Relaxed point defects in NbFeSi2 (Pbam)

Each is one defect in a periodic cell, named by the atoms that it adds and removes. Nearby atoms may have rearranged, and its site needn't be the most stable one. Unless it was free, the lattice is the bulk crystal's, which may come from another functional.

Pt in place of one Nb atom (Fe24Nb23PtSi48), relaxed in r2SCAN:
96
Lattice="8.6517 0 7.536 0 -9.656 -7.536 17.3034 -19.3121 -15.072" pbc="T T T"
Si 18.707 -27.225 -20.01
Si 16.935 -25.31 -18.822
Nb 23.125 -28.498 -16.922
Fe 20.858 -26.593 -16.946
Nb 18.792 -24.608 -16.912
Nb 15.812 -23.671 -16.915
Si 24.92 -27.939 -15.072
Nb 23.108 -25.887 -15.072
Si 20.576 -25.173 -15.072
Si 17.643 -23 -15.072
Nb 15.855 -21.042 -15.072
Si 13.326 -20.448 -15.072
Fe 25.191 -26.506 -13.184
Fe 21.626 -24.13 -13.237
Fe 18.06 -21.771 -13.19
Fe 17.316 -19.302 -13.228
Nb 14.473 -18.842 -13.222
Fe 12.206 -16.937 -13.198
Si 20.219 -22.391 -12.465
Si 15.893 -21.07 -12.463
Si 10.054 -17.57 -12.462
Si 14.36 -16.22 -12.47
Si 22.618 -23.127 -11.306
Si 22.002 -20.476 -11.294
Si 18.296 -20.325 -11.297
Si 16.326 -18.315 -11.287
Si 12.599 -18.145 -11.318
Si 8.284 -15.654 -11.322
Si 11.994 -15.482 -11.318
Si 20.237 -22.398 -10.144
Si 18.706 -17.57 -10.146
Si 14.399 -16.23 -10.143
Fe 22.396 -21.686 -9.412
Nb 20.139 -19.786 -9.375
Fe 17.304 -19.323 -9.371
Nb 14.463 -18.836 -9.38
Fe 12.198 -16.941 -9.418
Fe 16.538 -16.863 -9.411
Nb 10.147 -14.953 -9.417
Fe 12.987 -14.488 -9.385
Nb 7.151 -14.017 -9.381
Fe 9.421 -12.137 -9.408
Si 16.239 -18.283 -7.536
Si 21.294 -18.169 -7.536
Nb 18.755 -17.574 -7.536
Nb 14.414 -16.24 -7.536
Si 16.954 -15.629 -7.536
Si 11.928 -15.48 -7.536
Si 14.035 -13.454 -7.536
Si 8.995 -13.362 -7.536
Nb 11.526 -12.741 -7.536
Nb 7.197 -11.399 -7.536
Si 4.653 -10.779 -7.536
Si 9.71 -10.697 -7.536
Fe 16.538 -16.863 -5.661
Nb 18.792 -14.952 -5.696
Fe 12.987 -14.488 -5.687
Nb 15.812 -14.015 -5.693
Fe 9.421 -12.137 -5.664
Fe 13.744 -12.03 -5.66
Nb 11.488 -10.13 -5.697
Fe 8.652 -9.667 -5.701
Nb 5.812 -9.18 -5.692
Fe 3.546 -7.285 -5.654
Si 11.585 -12.742 -4.928
Si 7.25 -11.4 -4.934
Si 5.747 -6.574 -4.929
Si 13.967 -13.471 -3.766
Si 17.664 -13.317 -3.773
Si 13.35 -10.82 -3.778
Si 9.644 -10.669 -3.775
Si 7.674 -8.658 -3.785
Si 3.947 -8.489 -3.754
Si 3.342 -5.826 -3.754
Si 11.567 -12.735 -2.607
Si 15.901 -11.4 -2.602
Si 10.055 -7.913 -2.598
Si 5.708 -6.564 -2.602
Fe 13.734 -12.01 -1.875
Nb 11.486 -10.127 -1.868
Fe 7.888 -7.194 -1.888
Fe 0.757 -2.459 -1.882
Fe 8.665 -9.646 -1.844
Fe 4.323 -4.818 -1.835
Si 12.604 -8.516 0
Pt 10.124 -7.864 0
Si 8.332 -5.981 0
Si 5.383 -3.793 0
Nb 2.869 -3.089 0
Si 1.058 -1.061 0
Nb 7.151 -4.361 1.845
Nb 10.147 -5.297 1.881
Fe 5.082 -2.354 1.875
Nb 2.834 -0.471 1.868
Si 9.012 -3.661 3.773
Si 7.242 -1.758 4.927

Pt in place of one Fe atom (Fe23Nb24PtSi48, net moment 1.1 μB), relaxed in r2SCAN:
96
Lattice="8.6517 0 7.536 0 -9.656 -7.536 17.3034 -19.3121 -15.072" pbc="T T T"
Si 16.944 -25.3 -18.836
Nb 23.114 -28.498 -16.919
Fe 20.858 -26.593 -16.949
Nb 18.793 -24.608 -16.917
Nb 15.82 -23.665 -16.919
Si 24.869 -27.88 -15.103
Nb 23.07 -25.872 -15.079
Si 20.566 -25.168 -15.071
Si 17.654 -22.997 -15.077
Nb 15.844 -21.062 -15.094
Si 13.32 -20.458 -15.071
Fe 25.17 -26.488 -13.189
Fe 21.629 -24.14 -13.231
Fe 18.088 -21.792 -13.189
Nb 14.428 -18.837 -13.228
Fe 12.204 -16.934 -13.192
Pt 17.303 -19.312 -13.129
Si 20.232 -22.406 -12.467
Si 10.051 -17.569 -12.468
Si 14.375 -16.218 -12.467
Si 15.839 -21.175 -12.448
Si 22.619 -23.143 -11.305
Si 22.015 -20.475 -11.309
Si 12.592 -18.149 -11.309
Si 8.28 -15.657 -11.316
Si 11.987 -15.481 -11.305
Si 18.419 -20.462 -11.236
Si 16.187 -18.162 -11.236
Si 20.23 -22.403 -10.138
Si 18.696 -17.578 -10.145
Si 14.376 -16.221 -10.138
Fe 22.398 -21.684 -9.42
Nb 20.158 -19.777 -9.375
Fe 17.303 -19.312 -9.41
Nb 14.449 -18.847 -9.375
Fe 12.209 -16.941 -9.42
Fe 16.532 -16.84 -9.395
Nb 10.135 -14.959 -9.383
Fe 12.978 -14.484 -9.369
Nb 7.162 -14.016 -9.381
Fe 9.423 -12.128 -9.395
Si 16.25 -18.291 -7.552
Si 9.705 -10.677 -7.552
Si 21.284 -18.17 -7.535
Nb 18.756 -17.569 -7.535
Nb 14.433 -16.224 -7.533
Si 16.967 -15.62 -7.532
Si 11.916 -15.518 -7.538
Si 14.039 -13.45 -7.538
Si 8.989 -13.348 -7.532
Nb 11.522 -12.744 -7.533
Nb 7.199 -11.399 -7.535
Si 4.671 -10.798 -7.535
Fe 16.533 -16.866 -5.662
Nb 18.786 -14.956 -5.689
Fe 12.978 -14.484 -5.701
Nb 15.812 -14.039 -5.705
Fe 9.422 -12.102 -5.662
Fe 13.727 -12.038 -5.66
Nb 11.48 -10.123 -5.699
Fe 8.652 -9.656 -5.7
Nb 5.823 -9.189 -5.699
Fe 3.577 -7.274 -5.66
Si 11.576 -12.733 -4.933
Si 7.252 -11.399 -4.932
Si 1.465 -7.793 -4.912
Si 5.728 -6.58 -4.933
Si 13.964 -13.49 -3.774
Si 17.663 -13.324 -3.764
Si 13.342 -10.833 -3.771
Si 9.636 -10.65 -3.764
Si 7.667 -8.662 -3.764
Si 3.961 -8.479 -3.771
Si 3.339 -5.822 -3.774
Si 11.58 -12.739 -2.61
Si 15.911 -11.391 -2.609
Si 10.045 -7.915 -2.608
Si 5.723 -6.573 -2.61
Fe 13.749 -12.031 -1.877
Fe 7.875 -7.189 -1.901
Fe 0.776 -2.467 -1.901
Nb 11.493 -10.126 -1.847
Fe 8.652 -9.656 -1.816
Fe 4.326 -4.828 -1.846
Si 12.635 -8.511 0.001
Nb 10.111 -7.906 -0.022
Si 8.301 -5.971 -0.005
Si 5.389 -3.8 0.001
Nb 2.885 -3.096 -0.008
Si 1.086 -1.088 -0.031
Nb 10.143 -5.273 1.831
Nb 7.169 -4.356 1.847
Nb 2.875 -0.475 1.844
Fe 5.099 -2.378 1.88
Si 9.023 -3.655 3.756
Si 7.258 -1.741 4.928

Pt in place of one Si atom (Fe24Nb24PtSi47), relaxed in r2SCAN:
96
Lattice="8.6517 0 7.536 0 -9.656 -7.536 17.3034 -19.3121 -15.072" pbc="T T T"
Si 18.7 -27.202 -20.002
Si 16.928 -25.32 -18.84
Nb 23.134 -28.513 -16.921
Fe 20.843 -26.598 -16.948
Nb 18.792 -24.587 -16.854
Nb 15.767 -23.683 -16.734
Si 24.906 -27.939 -15.076
Nb 23.08 -25.896 -15.089
Si 20.585 -25.169 -15.065
Nb 15.852 -21.058 -15.052
Si 13.325 -20.458 -15.079
Si 17.644 -23.014 -14.993
Fe 25.2 -26.491 -13.2
Fe 21.641 -24.14 -13.244
Fe 18.083 -21.752 -13.162
Fe 17.297 -19.295 -13.22
Nb 14.471 -18.829 -13.232
Fe 12.221 -16.94 -13.193
Si 20.247 -22.397 -12.462
Si 15.9 -21.049 -12.46
Si 10.056 -17.573 -12.466
Si 14.404 -16.213 -12.475
Si 22.652 -23.185 -11.304
Si 22.033 -20.493 -11.304
Si 18.3 -20.272 -11.304
Si 16.309 -18.289 -11.304
Si 12.616 -18.137 -11.304
Si 8.276 -15.659 -11.304
Si 12.006 -15.487 -11.304
Si 20.247 -22.397 -10.145
Si 24.595 -21.107 -10.107
Si 18.7 -17.546 -10.142
Si 14.404 -16.213 -10.133
Fe 22.427 -21.704 -9.422
Nb 20.161 -19.781 -9.4
Fe 17.297 -19.295 -9.388
Nb 14.471 -18.829 -9.376
Fe 12.221 -16.94 -9.415
Fe 16.548 -16.835 -9.408
Nb 10.154 -14.96 -9.398
Fe 12.989 -14.484 -9.363
Nb 7.151 -14.018 -9.404
Si 8.992 -13.358 -7.615
Nb 7.201 -11.402 -7.556
Si 9.714 -10.629 -7.583
Si 16.254 -18.283 -7.532
Si 21.293 -18.179 -7.543
Nb 18.767 -17.562 -7.532
Nb 14.428 -16.24 -7.519
Si 16.963 -15.642 -7.495
Si 11.933 -15.513 -7.543
Si 13.992 -13.447 -7.474
Nb 11.511 -12.729 -7.541
Si 4.674 -10.802 -7.529
Fe 9.486 -12.07 -5.793
Nb 18.806 -14.96 -5.674
Fe 12.958 -14.499 -5.667
Nb 15.802 -14.018 -5.668
Nb 11.497 -10.117 -5.69
Fe 8.653 -9.663 -5.686
Nb 5.831 -9.201 -5.687
Fe 3.539 -7.286 -5.66
Fe 16.532 -16.865 -5.647
Fe 13.73 -12.019 -5.65
Si 7.291 -11.451 -4.964
Si 11.571 -12.751 -4.923
Si 5.718 -6.589 -4.924
Si 13.957 -13.472 -3.768
Si 17.676 -13.327 -3.768
Si 13.355 -10.811 -3.768
Si 9.652 -10.679 -3.768
Si 7.67 -8.669 -3.768
Si 3.968 -8.485 -3.768
Si 3.248 -5.852 -3.768
Si 11.571 -12.751 -2.613
Si 15.9 -11.393 -2.612
Si 10.056 -7.917 -2.606
Si 5.718 -6.589 -2.612
Fe 18.083 -12.096 -1.91
Fe 13.73 -12.019 -1.886
Fe 8.653 -9.663 -1.85
Fe 7.881 -7.209 -1.889
Fe 4.307 -4.843 -1.869
Nb 11.497 -10.117 -1.846
Fe 0.835 -2.414 -1.743
Si 5.341 -3.791 -0.062
Si 12.642 -8.522 0.007
Nb 10.116 -7.906 -0.004
Si 8.311 -5.986 -0.041
Nb 2.859 -3.072 0.005
Si 1.062 -0.973 0.047
Nb 7.116 -4.37 1.663
Nb 10.14 -5.275 1.782
Fe 5.124 -2.392 1.886
Nb 2.858 -0.469 1.864
Pt 8.708 -3.695 3.768
